Relaxed structures from a DFT study of Al(CH3)Br adsorbed on Al-terminated γ-TiAl(110)

They can include metastable forms and reference structures, such as a clean host or a free molecule. Learned potentials proposed many of the starting structures, and made any amorphous part.

A slab (Al49BrCH3Ti36), relaxed in rev-vdW-DF2 with the first 48 atoms held:
90
Lattice="12.1905 0 0 -4.0635 11.2331 0 0 0 25" pbc="T T F"
Al 0 1.404 6
Al 4.064 1.404 6
Al 8.127 1.404 6
Al 0 4.212 6
Al 4.064 4.212 6
Al 8.127 4.212 6
Al 0 7.021 6
Al 4.064 7.021 6
Al 8.127 7.021 6
Al 0 9.829 6
Al 4.064 9.829 6
Al 8.127 9.829 6
Ti 2.032 0 7.404
Ti 6.095 0 7.404
Ti 10.159 0 7.404
Ti 2.032 2.808 7.404
Ti 6.095 2.808 7.404
Ti 10.159 2.808 7.404
Ti -2.032 5.617 7.404
Ti 2.032 5.617 7.404
Ti 6.095 5.617 7.404
Ti -2.032 8.425 7.404
Ti 2.032 8.425 7.404
Ti 6.095 8.425 7.404
Al 0 1.404 8.808
Al 4.064 1.404 8.808
Al 8.127 1.404 8.808
Al 0 4.212 8.808
Al 4.064 4.212 8.808
Al 8.127 4.212 8.808
Al 0 7.021 8.808
Al 4.064 7.021 8.808
Al 8.127 7.021 8.808
Al 0 9.829 8.808
Al 4.064 9.829 8.808
Al 8.127 9.829 8.808
Ti 2.032 0 10.212
Ti 6.095 0 10.212
Ti 10.159 0 10.212
Ti 2.032 2.808 10.212
Ti 6.095 2.808 10.212
Ti 10.159 2.808 10.212
Ti -2.032 5.617 10.212
Ti 2.032 5.617 10.212
Ti 6.095 5.617 10.212
Ti -2.032 8.425 10.212
Ti 2.032 8.425 10.212
Ti 6.095 8.425 10.212
Al 0.004 1.408 11.633
Al 4.055 1.388 11.621
Al 0 4.218 11.634
Al 4.059 4.22 11.616
Al 8.124 4.199 11.637
Al -0.001 7.017 11.639
Al 4.066 7.038 11.629
Al 8.123 7.007 11.638
Al -0.003 9.819 11.635
Al 4.07 9.849 11.643
Al 8.125 9.822 11.628
Al 8.138 1.415 11.659
Ti 2.064 2.806 13.007
Ti 6.006 2.799 13.039
Ti 2.064 5.636 13.037
Ti 6.06 5.613 13.035
Ti -2.043 8.393 13.044
Ti 2.043 8.44 13.049
Ti 6.096 8.445 13.044
Ti -2.045 11.215 13.034
Ti 6.072 0.01 13.066
Ti 10.202 0.03 13.078
Ti 10.225 2.811 13.105
Ti 10.148 5.588 13.068
Al 0.101 4.236 14.349
Al 8.034 4.205 14.32
Al 4.015 1.388 14.375
Al 8.075 1.43 14.368
Al 4.043 4.217 14.368
Al 0.018 7.016 14.361
Al 4.068 7.043 14.364
Al 8.102 6.997 14.364
Al -0.02 9.815 14.362
Al 8.144 9.804 14.354
Al 4.07 9.859 14.374
Al 0.141 1.392 14.506
Al 10.204 2.902 15.759
Br -0.157 1.438 16.995
H 8.629 4.335 17.28
C 9.459 3.628 17.44
H 10.251 4.155 17.996
H 9.091 2.81 18.08

A slab (Al49BrCH3Ti36), relaxed in rev-vdW-DF2 with the first 48 atoms held:
90
Lattice="12.1905 0 0 -4.0635 11.2331 0 0 0 25" pbc="T T F"
Al 0 1.404 6
Al 4.064 1.404 6
Al 8.127 1.404 6
Al 0 4.212 6
Al 4.064 4.212 6
Al 8.127 4.212 6
Al 0 7.021 6
Al 4.064 7.021 6
Al 8.127 7.021 6
Al 0 9.829 6
Al 4.064 9.829 6
Al 8.127 9.829 6
Ti 2.032 0 7.404
Ti 6.095 0 7.404
Ti 10.159 0 7.404
Ti 2.032 2.808 7.404
Ti 6.095 2.808 7.404
Ti 10.159 2.808 7.404
Ti -2.032 5.617 7.404
Ti 2.032 5.617 7.404
Ti 6.095 5.617 7.404
Ti -2.032 8.425 7.404
Ti 2.032 8.425 7.404
Ti 6.095 8.425 7.404
Al 0 1.404 8.808
Al 4.064 1.404 8.808
Al 8.127 1.404 8.808
Al 0 4.212 8.808
Al 4.064 4.212 8.808
Al 8.127 4.212 8.808
Al 0 7.021 8.808
Al 4.064 7.021 8.808
Al 8.127 7.021 8.808
Al 0 9.829 8.808
Al 4.064 9.829 8.808
Al 8.127 9.829 8.808
Ti 2.032 0 10.212
Ti 6.095 0 10.212
Ti 10.159 0 10.212
Ti 2.032 2.808 10.212
Ti 6.095 2.808 10.212
Ti 10.159 2.808 10.212
Ti -2.032 5.617 10.212
Ti 2.032 5.617 10.212
Ti 6.095 5.617 10.212
Ti -2.032 8.425 10.212
Ti 2.032 8.425 10.212
Ti 6.095 8.425 10.212
Al -0.008 1.388 11.621
Al 8.131 1.408 11.633
Al -0.005 4.221 11.616
Al 4.061 4.199 11.637
Al 8.128 4.218 11.633
Al 0.003 7.038 11.629
Al 4.059 7.007 11.638
Al 8.126 7.017 11.639
Al 0.006 9.849 11.643
Al 4.062 9.822 11.628
Al 8.124 9.82 11.635
Al 4.074 1.416 11.659
Ti 1.942 2.799 13.04
Ti 10.191 2.807 13.007
Ti -1.999 5.637 13.037
Ti 1.996 5.614 13.036
Ti -2.021 8.44 13.049
Ti 2.033 8.446 13.044
Ti 6.084 8.393 13.044
Ti 6.082 11.215 13.034
Ti 2.008 0.011 13.066
Ti 6.138 0.03 13.078
Ti 6.162 2.811 13.105
Ti 6.084 5.588 13.068
Al 3.971 4.205 14.32
Al 8.229 4.237 14.349
Al -0.049 1.388 14.375
Al 4.012 1.431 14.369
Al -0.021 4.218 14.368
Al 0.005 7.044 14.364
Al 4.038 6.997 14.364
Al 8.145 7.017 14.361
Al 4.081 9.805 14.354
Al 8.106 9.815 14.362
Al 0.006 9.86 14.373
Al 8.268 1.392 14.507
Al 6.141 2.904 15.759
Br 7.971 1.438 16.995
H 4.579 4.349 17.282
C 5.398 3.63 17.442
H 6.195 4.142 18.005
H 5.016 2.813 18.075

A slab (Al49BrCH3Ti36), relaxed in rev-vdW-DF2 with the first 48 atoms held:
90
Lattice="12.1905 0 0 -4.0635 11.2331 0 0 0 25" pbc="T T F"
Al 0 1.404 6
Al 4.064 1.404 6
Al 8.127 1.404 6
Al 0 4.212 6
Al 4.064 4.212 6
Al 8.127 4.212 6
Al 0 7.021 6
Al 4.064 7.021 6
Al 8.127 7.021 6
Al 0 9.829 6
Al 4.064 9.829 6
Al 8.127 9.829 6
Ti 2.032 0 7.404
Ti 6.095 0 7.404
Ti 10.159 0 7.404
Ti 2.032 2.808 7.404
Ti 6.095 2.808 7.404
Ti 10.159 2.808 7.404
Ti -2.032 5.617 7.404
Ti 2.032 5.617 7.404
Ti 6.095 5.617 7.404
Ti -2.032 8.425 7.404
Ti 2.032 8.425 7.404
Ti 6.095 8.425 7.404
Al 0 1.404 8.808
Al 4.064 1.404 8.808
Al 8.127 1.404 8.808
Al 0 4.212 8.808
Al 4.064 4.212 8.808
Al 8.127 4.212 8.808
Al 0 7.021 8.808
Al 4.064 7.021 8.808
Al 8.127 7.021 8.808
Al 0 9.829 8.808
Al 4.064 9.829 8.808
Al 8.127 9.829 8.808
Ti 2.032 0 10.212
Ti 6.095 0 10.212
Ti 10.159 0 10.212
Ti 2.032 2.808 10.212
Ti 6.095 2.808 10.212
Ti 10.159 2.808 10.212
Ti -2.032 5.617 10.212
Ti 2.032 5.617 10.212
Ti 6.095 5.617 10.212
Ti -2.032 8.425 10.212
Ti 2.032 8.425 10.212
Ti 6.095 8.425 10.212
Al -0.009 1.388 11.621
Al 8.132 1.407 11.633
Al -0.005 4.22 11.616
Al 4.061 4.198 11.637
Al 8.128 4.218 11.634
Al 0.003 7.038 11.628
Al 4.059 7.006 11.638
Al 8.126 7.017 11.639
Al 0.006 9.849 11.643
Al 4.062 9.821 11.628
Al 8.124 9.819 11.635
Al 4.074 1.415 11.659
Ti 1.942 2.798 13.039
Ti 10.191 2.806 13.007
Ti -1.999 5.636 13.037
Ti 1.997 5.612 13.035
Ti -2.02 8.44 13.049
Ti 2.032 8.444 13.043
Ti 6.084 8.392 13.044
Ti 6.082 11.214 13.034
Ti 2.007 0.01 13.066
Ti 6.139 0.029 13.078
Ti 6.164 2.81 13.104
Ti 6.084 5.587 13.07
Al 3.97 4.203 14.319
Al -0.05 1.387 14.375
Al 4.011 1.429 14.366
Al -0.021 4.217 14.367
Al 8.229 4.236 14.351
Al 0.005 7.043 14.364
Al 4.038 6.996 14.364
Al 8.145 7.016 14.36
Al 4.081 9.803 14.354
Al 8.106 9.814 14.362
Al 0.007 9.859 14.373
Al 8.268 1.391 14.508
Al 6.139 2.901 15.756
Br 7.962 1.427 16.996
H 4.559 4.32 17.288
C 5.385 3.607 17.442
H 6.177 4.12 18.011
H 5.009 2.781 18.066

A slab (Al49BrCH3Ti36), relaxed in rev-vdW-DF2 with the first 48 atoms held:
90
Lattice="12.1905 0 0 -4.0635 11.2331 0 0 0 25" pbc="T T F"
Al 0 1.404 6
Al 4.064 1.404 6
Al 8.127 1.404 6
Al 0 4.212 6
Al 4.064 4.212 6
Al 8.127 4.212 6
Al 0 7.021 6
Al 4.064 7.021 6
Al 8.127 7.021 6
Al 0 9.829 6
Al 4.064 9.829 6
Al 8.127 9.829 6
Ti 2.032 0 7.404
Ti 6.095 0 7.404
Ti 10.159 0 7.404
Ti 2.032 2.808 7.404
Ti 6.095 2.808 7.404
Ti 10.159 2.808 7.404
Ti -2.032 5.617 7.404
Ti 2.032 5.617 7.404
Ti 6.095 5.617 7.404
Ti -2.032 8.425 7.404
Ti 2.032 8.425 7.404
Ti 6.095 8.425 7.404
Al 0 1.404 8.808
Al 4.064 1.404 8.808
Al 8.127 1.404 8.808
Al 0 4.212 8.808
Al 4.064 4.212 8.808
Al 8.127 4.212 8.808
Al 0 7.021 8.808
Al 4.064 7.021 8.808
Al 8.127 7.021 8.808
Al 0 9.829 8.808
Al 4.064 9.829 8.808
Al 8.127 9.829 8.808
Ti 2.032 0 10.212
Ti 6.095 0 10.212
Ti 10.159 0 10.212
Ti 2.032 2.808 10.212
Ti 6.095 2.808 10.212
Ti 10.159 2.808 10.212
Ti -2.032 5.617 10.212
Ti 2.032 5.617 10.212
Ti 6.095 5.617 10.212
Ti -2.032 8.425 10.212
Ti 2.032 8.425 10.212
Ti 6.095 8.425 10.212
Al -0.001 1.401 11.639
Al 4.066 1.421 11.629
Al 8.123 1.39 11.638
Al -0.003 4.203 11.635
Al 4.07 4.232 11.643
Al 8.125 4.205 11.628
Al -0.008 7.005 11.621
Al 8.131 7.024 11.633
Al -0.005 9.837 11.616
Al 4.061 9.815 11.637
Al 8.128 9.834 11.634
Al 4.074 7.032 11.659
Ti 2.064 0.019 13.037
Ti 2.043 2.823 13.049
Ti 6.096 2.828 13.044
Ti 10.147 2.776 13.044
Ti 10.145 5.598 13.034
Ti -1.999 8.423 13.007
Ti 1.943 8.415 13.039
Ti 1.997 11.23 13.035
Ti 2.008 5.627 13.066
Ti 6.138 5.646 13.078
Ti 6.161 8.427 13.105
Ti 6.084 11.204 13.068
Al 3.971 9.821 14.32
Al 8.228 9.853 14.349
Al 0.018 1.399 14.361
Al 4.068 1.427 14.364
Al 8.102 1.38 14.364
Al -0.021 4.198 14.362
Al 4.07 4.242 14.374
Al 8.144 4.187 14.354
Al -0.049 7.004 14.375
Al 4.011 7.046 14.368
Al -0.021 9.834 14.368
Al 8.268 7.008 14.506
Al 6.14 8.516 15.758
Br 7.97 7.053 16.995
H 4.562 9.945 17.281
C 5.389 9.235 17.441
H 6.18 9.757 18.004
H 5.016 8.415 18.074
